Relaxed crystal structures

Hg3MnS2F6 (P-3m1), relaxed in r2SCAN+rVV10:
{"group": "P-3m1", "cell": {"a": 7.406, "c": 4.456}, "sites": [["Hg", "3e", 0.5, 0, 0], ["Mn", "1b", 0, 0, 0.5], ["S", "2d", "1/3", "2/3", 0.226], ["F", "6i", 0.1166, 0.8834, 0.2722]]}

HgMnS2 (I-42d), relaxed in r2SCAN+rVV10:
{"group": "I-42d", "cell": {"a": 5.724, "c": 11.301}, "sites": [["Hg", "4a", 0, 0, 0], ["Mn", "4b", 0, 0, 0.5], ["S", "8d", 0.276, 0.25, 0.125]]}

MnS (P4/nmm), relaxed in r2SCAN+rVV10:
{"group": "P4/nmm", "origin": 1, "cell": {"a": 4.153, "c": 4.545}, "sites": [["Mn", "2a", 0, 0, 0], ["S", "2c", 0, 0.5, 0.2649]]}

MnS (P42/mnm), relaxed in r2SCAN+rVV10:
{"group": "P4_2/mnm", "cell": {"a": 6.629, "c": 3.97}, "sites": [["Mn", "4g", 0.3348, 0.6652, 0], ["S", "4f", 0.3045, 0.3045, 0]]}
